Relaxed surfaces of Ba3Ag8 (Immm)

Miller indices refer to the conventional cell with roughly a = 4.5 Å, b = 4.7 Å, c = 29.3 Å. A slab's termination, or an adsorbate's site, needn't be the most stable one. Unless it was free, the lattice is the bulk crystal's, which may come from another functional.

A (114) slab (24 Ag and 9 Ba atoms), relaxed in r2SCAN:
33
Lattice="6.5637 0 0 2.9593 15.6295 0 0 0 23.4399" pbc="T T F"
Ag 5.263 5.529 8.196
Ag 3.326 10.067 8.411
Ag 8.097 14.655 8.559
Ba 1.966 6.845 8.664
Ba 6.642 11.409 8.764
Ba 1.934 0.434 8.902
Ag 3.436 3.621 8.98
Ag 7.108 3.645 9.032
Ag 5.23 8.157 9.029
Ag 3.354 12.708 9.196
Ag 5.257 1.614 9.434
Ag 6.913 8.854 11.145
Ag 2.068 4.397 11.21
Ag 5.143 13.326 11.219
Ba 5.367 5.594 11.544
Ag 6.888 2.254 11.659
Ba 3.604 10.13 11.72
Ag 3.925 2.377 11.781
Ba 8.405 14.666 11.896
Ag 2.182 0.233 12.23
Ag 2.066 6.934 12.221
Ag 6.859 11.406 12.295
Ag 5.556 3.016 14.006
Ag 3.855 7.552 14.244
Ag 3.705 0.985 14.408
Ag 8.542 12.103 14.411
Ag 0.813 1.01 14.46
Ba 2.315 4.196 14.538
Ba 7.13 8.851 14.676
Ba 5.242 13.415 14.776
Ag 5.676 5.605 14.881
Ag 3.883 10.193 15.029
Ag 8.509 14.731 15.244

A (114) slab with H2O added as an adsorbate (24 Ag, 9 Ba, 2 H and 1 O atoms), relaxed in r2SCAN with the first 18 atoms held:
36
Lattice="6.5637 0 0 2.9593 15.6295 0 0 0 23.4399" pbc="T T F"
Ag 5.263 5.529 6.946
Ag 3.326 10.067 7.161
Ag 8.097 14.655 7.309
Ba 1.966 6.845 7.414
Ba 6.642 11.409 7.514
Ba 1.934 0.434 7.652
Ag 3.436 3.621 7.73
Ag 7.108 3.645 7.782
Ag 5.23 8.157 7.779
Ag 3.354 12.708 7.946
Ag 5.257 1.614 8.184
Ag 6.913 8.854 9.895
Ag 2.068 4.397 9.96
Ag 5.143 13.326 9.969
Ba 5.367 5.594 10.294
Ag 6.888 2.254 10.409
Ag 3.925 2.377 10.531
Ba 3.604 10.13 10.47
Ba 8.409 14.668 10.659
Ag 2.171 0.236 10.968
Ag 2.066 6.932 10.973
Ag 6.862 11.407 11.051
Ag 5.572 3.009 12.744
Ag 3.881 7.571 12.963
Ag 3.716 0.959 13.126
Ag 0.828 1.001 13.229
Ag 8.551 12.124 13.156
Ba 2.304 4.185 13.378
Ba 7.132 8.862 13.427
Ba 5.249 13.419 13.536
Ag 5.667 5.601 13.631
Ag 3.875 10.202 13.785
Ag 8.512 14.745 14.026
H 4.566 3.445 15.374
H 3.617 2.267 15.541
O 3.651 3.233 15.632

A (114) slab with H2O added as an adsorbate (24 Ag, 9 Ba, 2 H and 1 O atoms), relaxed in r2SCAN with the first 18 atoms held:
36
Lattice="6.5637 0 0 2.9593 15.6295 0 0 0 23.4399" pbc="T T F"
Ag 5.263 5.529 6.946
Ag 3.326 10.067 7.161
Ag 8.097 14.655 7.309
Ba 1.966 6.845 7.414
Ba 6.642 11.409 7.514
Ba 1.934 0.434 7.652
Ag 3.436 3.621 7.73
Ag 7.108 3.645 7.782
Ag 5.23 8.157 7.779
Ag 3.354 12.708 7.946
Ag 5.257 1.614 8.184
Ag 6.913 8.854 9.895
Ag 2.068 4.397 9.96
Ag 5.143 13.326 9.969
Ba 5.367 5.594 10.294
Ag 6.888 2.254 10.409
Ag 3.925 2.377 10.531
Ba 3.604 10.13 10.47
Ba 8.406 14.669 10.658
Ag 2.18 0.23 10.99
Ag 2.065 6.933 10.965
Ag 6.866 11.407 11.043
Ag 5.554 3.016 12.753
Ag 3.864 7.552 12.971
Ag 0.818 1.024 13.223
Ag 3.706 0.997 13.161
Ag 8.545 12.119 13.153
Ba 2.307 4.193 13.273
Ba 7.12 8.847 13.418
Ag 5.654 5.593 13.649
Ba 5.239 13.393 13.636
Ag 3.847 10.177 13.786
Ag 8.512 14.753 14.001
H 4.512 15.47 15.785
H 6.03 15.454 15.772
O 5.267 14.891 15.985

A (114) slab with NH3 added as an adsorbate (24 Ag, 9 Ba, 3 H and 1 N atoms), relaxed in r2SCAN with the first 18 atoms held:
37
Lattice="6.5637 0 0 2.9593 15.6295 0 0 0 23.4399" pbc="T T F"
Ag 5.263 5.529 6.946
Ag 3.326 10.067 7.161
Ag 8.097 14.655 7.309
Ba 1.966 6.845 7.414
Ba 6.642 11.409 7.514
Ba 1.934 0.434 7.652
Ag 3.436 3.621 7.73
Ag 7.108 3.645 7.782
Ag 5.23 8.157 7.779
Ag 3.354 12.708 7.946
Ag 5.257 1.614 8.184
Ag 6.913 8.854 9.895
Ag 2.068 4.397 9.96
Ag 5.143 13.326 9.969
Ba 5.367 5.594 10.294
Ag 6.888 2.254 10.409
Ag 3.925 2.377 10.531
Ba 3.604 10.13 10.47
Ba 8.404 14.671 10.66
Ag 2.178 0.234 10.99
Ag 2.069 6.934 10.963
Ag 6.868 11.407 11.043
Ag 5.551 2.996 12.759
Ag 3.863 7.546 12.976
Ag 0.821 1.009 13.236
Ag 3.694 0.983 13.176
Ag 8.54 12.108 13.163
Ba 2.302 4.181 13.26
Ba 7.116 8.841 13.405
Ba 5.235 13.397 13.628
Ag 5.647 5.577 13.654
Ag 3.844 10.17 13.801
Ag 8.506 14.741 14.006
H 4.557 15.365 16.001
N 5.212 14.618 16.224
H 6.116 15.066 16.343
H 4.939 14.23 17.12
